Relaxed crystal structures

AcGaO3 (Pm-3m), relaxed in r2SCAN+rVV10:
{"group": "Pm-3m", "cell": {"a": 3.932}, "sites": [["Ga", "1a", 0, 0, 0], ["Ac", "1b", 0.5, 0.5, 0.5], ["O", "3d", 0.5, 0, 0]]}

TlF (Pm-3m), relaxed in r2SCAN+rVV10:
{"group": "Pm-3m", "cell": {"a": 3.326}, "sites": [["Tl", "1a", 0, 0, 0], ["F", "1b", 0.5, 0.5, 0.5]]}
